Relaxed structures from a DFT study of a Si dangling bond (backed by two C and one N) near the interface of nitrided SiO2 on 4H-SiC(11-20)

They can include metastable forms and reference structures, such as a clean host or a free molecule. Learned potentials proposed many of the starting structures, and made any amorphous part.

A reaction's end (C68H5N12O60Si107, charge +1), relaxed in HSE06:
252
Lattice="10.6618 0 0 0 10.0772 0 0.2082 1.0451 27.3764" pbc="T T T"
Si 2.637 0.16 0.628
C 2.728 2.126 0.583
Si 0.966 2.886 0.682
Si 9.954 5.388 0.716
Si 6.202 7.814 0.734
C 6.305 9.687 0.717
Si 8.014 0.402 0.75
Si 6.271 2.851 0.81
Si 4.596 5.284 0.805
Si 0.939 7.84 0.791
N 7.854 2.15 0.925
N 0.883 4.644 0.861
N 6.216 4.602 0.912
N 4.631 7.034 0.92
N 10.014 7.132 0.913
N 1.008 9.602 0.865
C 0.041 2.124 2.137
C 8.936 4.664 2.136
C 3.624 9.654 2.14
Si 0.079 0.232 2.189
Si 5.381 0.259 2.219
Si 3.59 2.743 2.23
Si 8.91 2.774 2.195
C 3.586 4.638 2.234
Si 1.825 5.274 2.225
Si 7.165 5.282 2.218
C 1.881 7.152 2.229
C 7.211 7.168 2.164
Si 3.653 7.748 2.226
Si 8.983 7.796 2.2
C 8.966 9.698 2.167
C 5.349 2.142 2.259
Si 2.722 0.214 3.726
Si 8.072 0.245 3.748
C 2.694 2.114 3.737
Si 0.921 2.75 3.737
Si 9.825 5.282 3.742
Si 6.303 7.796 3.747
C 0.942 9.685 3.748
C 6.29 9.688 3.738
C 8.066 2.148 3.759
Si 6.275 2.764 3.779
C 0.937 4.642 3.754
C 6.288 4.657 3.768
Si 4.5 5.273 3.778
C 4.523 7.172 3.776
C 9.836 7.181 3.758
Si 0.961 7.792 3.767
Si 0.062 0.237 5.293
Si 5.396 0.237 5.283
C 0.05 2.13 5.278
C 5.382 2.131 5.294
Si 3.602 2.748 5.287
Si 8.941 2.759 5.3
C 3.606 4.638 5.296
C 8.941 4.649 5.278
Si 1.831 5.271 5.295
Si 7.168 5.282 5.301
C 1.846 7.168 5.292
C 7.18 7.175 5.281
Si 3.624 7.794 5.301
Si 8.953 7.798 5.296
C 3.617 9.683 5.269
C 8.948 9.686 5.282
C 2.717 2.13 6.823
C 8.049 2.135 6.829
Si 0.942 2.755 6.822
Si 6.272 2.759 6.83
C 0.944 4.643 6.824
C 6.276 4.648 6.828
Si 4.5 5.275 6.832
Si 9.834 5.279 6.822
C 4.508 7.17 6.831
C 9.841 7.172 6.822
Si 0.954 7.794 6.826
Si 6.283 7.797 6.819
C 0.95 9.683 6.828
C 6.28 9.685 6.815
Si 2.724 10.314 6.82
Si 8.056 10.318 6.824
C 7.176 7.172 8.345
C 5.381 2.134 8.353
C 10.714 2.13 8.355
Si 3.606 2.756 8.366
Si 8.939 2.756 8.368
C 3.608 4.645 8.36
C 8.941 4.644 8.355
Si 1.834 5.276 8.36
Si 7.168 5.28 8.361
C 1.844 7.17 8.351
Si 3.618 7.796 8.367
Si 8.95 7.795 8.356
C 3.613 9.686 8.357
C 8.947 9.684 8.356
Si 5.389 10.318 8.351
Si 10.722 10.315 8.372
C 2.713 2.132 9.907
C 8.044 2.133 9.903
Si 0.934 2.751 9.898
Si 6.268 2.761 9.886
C 0.941 4.64 9.89
C 6.275 4.649 9.892
Si 4.502 5.279 9.893
Si 9.827 5.273 9.894
C 4.515 7.176 9.9
C 9.845 7.168 9.882
Si 0.96 7.792 9.886
Si 6.29 7.799 9.88
C 0.951 9.682 9.917
C 6.282 9.686 9.876
Si 2.726 10.314 9.904
Si 8.058 10.317 9.894
C 5.382 2.145 11.413
C 10.704 2.126 11.429
Si 3.595 2.763 11.448
C 8.925 4.638 11.434
C 3.621 4.655 11.425
Si 1.837 5.265 11.418
Si 7.154 5.284 11.428
C 1.856 7.172 11.403
C 7.183 7.18 11.404
Si 3.635 7.797 11.443
Si 8.969 7.797 11.414
C 3.615 9.693 11.446
C 8.944 9.689 11.431
Si 5.401 10.322 11.406
Si 8.921 2.744 11.452
Si 10.72 10.306 11.467
Si 9.847 5.282 12.94
C 9.896 7.168 12.939
C 6.298 9.691 12.944
C 2.666 2.142 13.026
C 8.02 2.124 13.026
Si 0.891 2.718 12.994
Si 6.252 2.768 12.965
C 0.932 4.622 12.96
C 6.268 4.659 13.003
Si 4.483 5.288 12.983
C 4.559 7.171 13.009
Si 1.001 7.786 12.955
Si 6.324 7.796 12.96
Si 2.708 10.336 12.989
Si 8.074 10.297 12.996
C 0.954 9.675 13.065
N 5.223 2.14 14.239
N 2.019 7.103 14.217
N 10.574 2.001 14.304
N 3.491 4.624 14.294
N 7.332 7.137 14.252
N 9.013 9.576 14.331
Si 3.644 2.874 14.449
Si 1.884 5.37 14.386
Si 7.246 5.382 14.443
Si 8.941 7.815 14.411
Si 5.346 10.457 14.355
Si 8.995 2.764 14.515
C 9.001 4.668 14.527
Si 3.588 7.823 14.466
C 3.651 9.688 14.465
Si 10.597 10.329 14.543
H 3.141 10.047 15.368
O 6.329 10.118 15.585
O 0.92 5.159 15.706
O 9.645 7.112 15.724
H 8.42 2.274 15.786
O 6.465 4.949 15.792
Si 9.985 5.506 15.883
O 4.151 7.339 15.915
O 3.152 2.53 15.983
O 0.432 9.906 16.07
O 4.155 4.692 17.113
Si 5.736 5.064 17.205
Si 6.373 10.019 17.162
Si 3.34 3.331 17.391
O 9.551 5.073 17.387
Si 4.625 7.604 17.428
O 5.116 9.129 17.637
O 7.74 9.325 17.607
Si 0.521 9.973 17.695
O 6.411 1.412 17.781
O 5.829 6.575 17.756
O 0.404 1.442 18.12
O 1.909 3.581 18.075
O 6.407 4.012 18.226
O 1.928 9.415 18.264
O 4.221 2.519 18.494
O 3.437 7.345 18.496
O 10.062 9.169 18.564
Si 5.827 2.583 18.692
Si 0.942 2.67 18.987
Si 9.867 5.019 18.958
Si 8.515 9.296 19.008
O 0.435 6.023 19.325
Si 2.731 8.517 19.341
O 10.315 3.538 19.422
O 7.925 8.036 19.828
O 8.616 5.488 19.886
O 8.245 10.595 19.95
O 3.881 9.366 20.089
O 6.299 2.36 20.209
O 1.787 2.183 20.283
O 1.778 7.901 20.51
Si 0.669 6.772 20.729
Si 8.43 6.844 20.762
Si 7.18 1.224 20.943
O 9.906 7.313 21.291
Si 4.529 9.816 21.487
O 6.107 10.189 21.454
Si 2.312 1.842 21.741
O 3.714 1.079 21.889
O 1.07 5.694 21.917
O 7.463 6.601 22.026
O 8.03 1.971 22.115
O 1.149 0.991 22.486
O 4.296 8.618 22.547
O 2.568 3.205 22.634
O 9.661 4.114 22.649
Si 8.284 3.264 23.043
O 6.98 4.221 22.963
Si 10.759 5.202 23.084
Si 6.824 5.806 23.291
O 5.294 6.326 23.552
Si 4.931 7.905 23.842
O 10.215 6.328 24.056
O 6.389 8.534 24.067
Si 1 10.825 24.074
Si 2.386 3.312 24.211
O 1.2 4.555 24.281
O 1.91 9.599 24.532
O 10.123 10.717 24.455
O 8.595 2.785 24.561
O 7.697 5.982 24.658
O 1.618 2.063 24.829
O 8.876 8.259 25.046
O 7.551 10.528 25.019
O 3.595 3.764 25.121
O 3.994 8.231 25.132
Si 8.881 1.333 25.21
H 0.918 4.814 25.177
Si 9.072 6.669 25.153
Si 7.419 8.942 25.212
Si 2.847 9.181 25.787
O 9.565 6.117 26.587
O 6.913 8.405 26.636
O 3.383 10.502 26.619
Si 4.061 3.991 26.674
O 9.159 1.333 26.787
O 5.605 3.471 26.846
H 0.467 3.658 26.774
O 1.879 8.375 26.797
O 4.116 5.616 26.866
H 5.973 11.08 27.205

A reaction's end (C68H5N12O60Si107, charge +1), relaxed in HSE06:
252
Lattice="10.6618 0 0 0 10.0772 0 0.2082 1.0451 27.3764" pbc="T T T"
Si 2.63 0.142 0.614
C 2.706 2.128 0.555
Si 8.013 0.409 0.733
Si 9.923 5.389 0.697
Si 6.199 7.816 0.727
C 6.304 9.693 0.709
Si 6.256 2.86 0.797
Si 4.59 5.294 0.794
Si 0.936 7.834 0.776
N 7.843 2.16 0.924
Si 1.062 2.923 0.862
N 0.871 4.625 0.86
N 6.205 4.607 0.913
N 4.626 7.039 0.927
N 10.012 7.125 0.914
N 0.999 9.598 0.862
C 0.022 2.115 2.128
C 8.928 4.669 2.136
C 3.616 9.662 2.136
Si 0.073 0.212 2.189
Si 5.378 0.259 2.211
Si 3.595 2.756 2.239
Si 8.882 2.786 2.197
C 3.58 4.645 2.232
Si 1.829 5.293 2.236
Si 7.154 5.289 2.216
C 1.874 7.159 2.227
C 7.205 7.173 2.165
Si 3.651 7.753 2.224
Si 8.977 7.796 2.197
C 8.96 9.702 2.16
C 5.342 2.144 2.252
Si 2.719 0.216 3.725
Si 8.064 0.246 3.745
C 2.687 2.119 3.735
Si 9.814 5.289 3.742
Si 6.298 7.8 3.746
C 0.937 9.689 3.748
C 6.283 9.693 3.734
C 8.058 2.15 3.758
Si 0.922 2.76 3.763
Si 6.265 2.769 3.778
C 0.929 4.648 3.752
C 6.281 4.662 3.768
Si 4.495 5.281 3.781
C 4.516 7.178 3.776
C 9.83 7.187 3.757
Si 0.954 7.795 3.769
Si 0.055 0.236 5.296
Si 5.391 0.24 5.283
C 0.04 2.132 5.278
C 5.376 2.135 5.292
Si 3.599 2.754 5.293
Si 8.93 2.764 5.303
C 3.6 4.643 5.295
C 8.935 4.652 5.277
Si 1.826 5.278 5.301
Si 7.161 5.286 5.303
C 1.84 7.173 5.291
C 7.174 7.179 5.28
Si 3.619 7.799 5.303
Si 8.946 7.801 5.297
C 3.611 9.688 5.268
C 8.942 9.69 5.279
C 2.711 2.134 6.822
C 8.043 2.138 6.829
Si 0.937 2.759 6.828
Si 6.266 2.763 6.832
C 0.938 4.646 6.823
C 6.271 4.651 6.828
Si 4.495 5.279 6.836
Si 9.827 5.283 6.826
C 4.503 7.175 6.83
C 9.835 7.175 6.821
Si 0.948 7.798 6.829
Si 6.278 7.801 6.821
C 0.944 9.687 6.827
C 6.274 9.688 6.813
Si 2.719 10.317 6.823
Si 8.05 10.321 6.826
C 1.839 7.173 8.35
C 7.171 7.176 8.343
C 5.376 2.137 8.352
C 10.709 2.133 8.354
Si 3.601 2.76 8.37
Si 8.933 2.759 8.372
C 3.603 4.648 8.36
C 8.936 4.647 8.355
Si 1.829 5.279 8.364
Si 7.163 5.283 8.364
Si 3.613 7.8 8.369
Si 8.945 7.798 8.359
C 3.608 9.689 8.356
C 8.942 9.687 8.355
Si 5.384 10.321 8.353
Si 10.717 10.317 8.376
C 2.708 2.135 9.907
C 8.039 2.136 9.903
Si 0.93 2.754 9.902
Si 6.264 2.764 9.889
C 0.936 4.643 9.889
C 6.271 4.652 9.891
Si 4.498 5.282 9.896
Si 9.823 5.275 9.899
C 4.511 7.178 9.897
C 9.84 7.17 9.881
Si 0.955 7.795 9.888
Si 6.286 7.802 9.882
C 0.946 9.684 9.916
C 6.277 9.689 9.874
Si 2.721 10.316 9.908
Si 8.054 10.319 9.898
C 5.379 2.147 11.412
C 10.7 2.128 11.429
C 8.922 4.64 11.435
C 3.617 4.656 11.424
Si 1.833 5.267 11.422
Si 7.15 5.286 11.432
C 1.852 7.174 11.401
C 7.179 7.182 11.403
Si 3.631 7.799 11.444
Si 8.965 7.799 11.417
C 3.612 9.695 11.445
C 8.94 9.691 11.431
Si 5.398 10.324 11.409
Si 8.918 2.746 11.457
Si 3.59 2.764 11.453
Si 10.716 10.308 11.472
Si 9.844 5.284 12.946
C 9.892 7.17 12.939
C 6.295 9.692 12.942
C 2.663 2.144 13.026
C 8.017 2.126 13.027
Si 0.888 2.719 12.998
Si 6.249 2.77 12.968
C 0.928 4.623 12.96
C 6.265 4.661 13.003
Si 4.48 5.29 12.986
C 4.556 7.172 13.003
Si 0.998 7.788 12.957
Si 6.321 7.797 12.962
Si 2.706 10.337 12.993
Si 8.072 10.299 13.001
C 0.951 9.677 13.065
N 5.219 2.141 14.235
N 2.017 7.104 14.213
N 10.57 2.002 14.303
N 3.488 4.625 14.291
N 7.329 7.137 14.25
N 9.013 9.577 14.329
Si 1.881 5.372 14.39
Si 7.244 5.382 14.449
Si 8.938 7.816 14.415
Si 5.346 10.457 14.359
Si 8.992 2.767 14.52
Si 3.642 2.875 14.455
C 8.999 4.67 14.53
Si 3.587 7.823 14.465
C 3.649 9.688 14.465
Si 10.598 10.329 14.553
H 3.141 10.044 15.37
O 6.338 10.12 15.577
O 0.917 5.161 15.704
O 9.645 7.113 15.722
H 8.415 2.272 15.787
O 6.461 4.941 15.79
Si 9.983 5.507 15.897
O 4.163 7.325 15.897
O 3.15 2.527 15.983
O 0.439 9.904 16.07
O 4.156 4.682 17.107
Si 5.735 5.054 17.209
Si 6.376 10.014 17.159
Si 3.338 3.324 17.399
O 9.552 5.077 17.396
Si 4.625 7.595 17.418
O 5.114 9.121 17.61
O 7.743 9.323 17.6
O 5.83 6.568 17.747
Si 0.528 9.968 17.704
O 6.405 1.408 17.771
O 0.411 1.437 18.118
O 1.906 3.574 18.074
O 6.408 4.002 18.225
O 1.936 9.408 18.268
O 4.223 2.512 18.495
O 3.424 7.327 18.462
O 10.062 9.159 18.552
Si 5.829 2.574 18.697
Si 0.943 2.663 18.998
Si 9.874 5.02 18.974
Si 8.516 9.286 19.007
O 0.443 6.018 19.333
Si 2.736 8.492 19.338
O 10.311 3.529 19.414
O 7.907 8.028 19.814
O 8.62 5.492 19.893
O 8.255 10.591 19.942
O 3.926 9.304 20.067
O 6.306 2.346 20.208
O 1.792 2.173 20.283
O 1.79 7.886 20.508
Si 0.67 6.764 20.75
Si 8.442 6.855 20.764
Si 7.195 1.217 20.946
O 9.91 7.367 21.25
O 6.128 10.17 21.447
Si 4.551 9.785 21.466
Si 2.339 1.836 21.741
O 3.724 1.036 21.838
O 1.052 5.698 21.922
O 7.474 6.614 22.03
O 8.042 1.969 22.114
O 1.167 0.987 22.486
O 4.314 8.602 22.544
O 2.647 3.165 22.629
O 9.674 4.123 22.662
Si 8.317 3.276 23.029
O 6.997 4.22 22.959
Si 0.18 5.152 23.168
Si 6.846 5.801 23.288
O 5.315 6.32 23.562
Si 4.948 7.895 23.838
O 10.202 6.361 24.002
O 6.401 8.539 24.076
Si 1.023 10.844 24.073
Si 2.318 3.383 24.186
O 1.181 4.515 24.273
O 1.906 9.591 24.536
O 10.142 10.716 24.466
O 8.583 2.776 24.559
O 7.7 5.988 24.668
O 1.65 2.059 24.835
O 3.589 3.755 25.099
Si 9.103 6.655 25.12
O 4.011 8.23 25.136
O 8.893 8.252 25.09
O 7.567 10.512 25.072
Si 8.892 1.332 25.196
Si 7.434 8.922 25.222
Si 2.851 9.168 25.769
H 0.378 3.926 26.441
Si 4.048 4.015 26.613
O 9.559 6.097 26.585
O 6.904 8.388 26.645
O 3.385 10.486 26.628
O 9.185 1.387 26.787
H 10.733 3.323 26.815
O 5.581 3.479 26.849
O 1.891 8.366 26.803
O 4.103 5.63 26.867
H 5.972 11.079 27.195
